Relaxed structures: Im-3m Nb(110) on Pm-3m TbMg(110)

8 cells of Nb(110) on 3 of TbMg(110), with [001] along [1-11]; the film is strained by −0.4% and −0.4% in the plane and +0.8% along its normal. The learned potential PET-MAD placed the film on the substrate, for up to three pairs of terminations. DFT then relaxed up to 6 Å on each side of the interface, with the rest of the substrate held and the rest of the film rigid, and the same atoms of each slab alone.

The interface (Mg15Nb40Tb15), relaxed in r2SCAN+rVV10:
70
Lattice="3.7885 5.3577 0 -7.577 5.3577 0 0 0 35.84" pbc="T T F"
Mg -1.896 2.669 6.573
Mg -5.684 8.027 6.573
Mg -1.896 8.027 6.573
Tb -3.789 5.347 6.73
Tb -0.001 5.347 6.73
Tb -3.789 10.705 6.73
Tb -0.005 2.677 9.246
Tb -3.793 8.035 9.246
Tb -0.005 8.035 9.246
Mg -5.683 5.358 9.332
Mg -1.894 5.358 9.332
Mg 1.894 5.358 9.332
Tb 0 0 11.966
Mg -1.894 2.679 11.966
Mg 1.894 2.679 11.966
Tb -3.788 5.358 11.966
Tb 0 5.358 11.966
Mg -1.894 8.037 11.966
Tb -3.766 2.706 14.626
Tb -0.025 2.664 14.627
Mg -1.867 5.371 14.591
Mg 1.865 5.356 14.593
Tb -3.788 8.044 14.645
Mg -5.681 5.365 14.666
Tb 3.679 5.224 17.297
Tb -0.003 5.372 17.288
Tb -3.677 5.522 17.298
Mg 1.646 2.602 17.424
Mg -1.899 2.695 17.417
Mg -1.644 8.152 17.428
Nb 0.005 1.443 19.967
Nb -3.851 3.99 19.977
Nb -1.007 4.088 20.023
Nb 1.88 4.144 20.025
Nb -1.938 6.639 20.024
Nb -4.767 6.725 20.044
Nb 0.947 6.698 20.019
Nb -2.863 9.412 20.044
Nb -1.92 2.714 22.287
Nb 0.936 2.716 22.287
Nb -5.712 5.396 22.317
Nb -2.888 5.386 22.317
Nb -0.026 5.394 22.32
Nb 2.832 5.403 22.316
Nb -3.817 8.074 22.314
Nb -0.991 8.074 22.286
Nb -0.026 1.377 24.632
Nb -3.815 4.056 24.632
Nb -0.974 4.056 24.632
Nb 1.868 4.056 24.632
Nb -4.762 6.735 24.632
Nb -1.921 6.735 24.632
Nb 0.921 6.735 24.632
Nb -2.868 9.414 24.632
Nb -1.923 2.715 26.992
Nb 0.919 2.715 26.992
Nb -5.711 5.394 26.992
Nb -2.87 5.394 26.992
Nb -0.028 5.394 26.992
Nb 2.813 5.394 26.992
Nb -3.817 8.073 26.992
Nb -0.976 8.073 26.992
Nb -0.029 1.373 29.23
Nb -3.817 4.052 29.23
Nb -0.976 4.052 29.23
Nb 1.866 4.052 29.23
Nb -4.764 6.731 29.23
Nb -1.923 6.731 29.23
Nb 0.918 6.731 29.23
Nb -2.87 9.41 29.23

The strained slab of Im-3m Nb(110) alone (Nb40), relaxed in r2SCAN+rVV10:
40
Lattice="3.7885 5.3577 0 -7.577 5.3577 0 0 0 22.4" pbc="T T F"
Nb -0.016 1.4 6.639
Nb -3.804 4.079 6.639
Nb -0.963 4.079 6.639
Nb 1.879 4.079 6.639
Nb -4.751 6.758 6.639
Nb -1.91 6.758 6.639
Nb 0.931 6.758 6.639
Nb -2.857 9.437 6.639
Nb -1.909 2.74 8.868
Nb 0.932 2.74 8.868
Nb -5.698 5.419 8.868
Nb -2.856 5.419 8.868
Nb -0.015 5.419 8.868
Nb 2.826 5.419 8.868
Nb -3.803 8.098 8.868
Nb -0.962 8.098 8.868
Nb -0.014 1.401 11.198
Nb -3.803 4.08 11.198
Nb -0.962 4.08 11.198
Nb 1.88 4.08 11.198
Nb -4.75 6.759 11.198
Nb -1.909 6.759 11.198
Nb 0.933 6.759 11.198
Nb -2.856 9.438 11.198
Nb -1.911 2.739 13.557
Nb 0.931 2.739 13.557
Nb -5.699 5.418 13.557
Nb -2.858 5.418 13.557
Nb -0.017 5.418 13.557
Nb 2.825 5.418 13.557
Nb -3.805 8.097 13.557
Nb -0.964 8.097 13.557
Nb -0.017 1.397 15.795
Nb -3.805 4.076 15.795
Nb -0.964 4.076 15.795
Nb 1.877 4.076 15.795
Nb -4.752 6.755 15.795
Nb -1.911 6.755 15.795
Nb 0.93 6.755 15.795
Nb -2.858 9.434 15.795
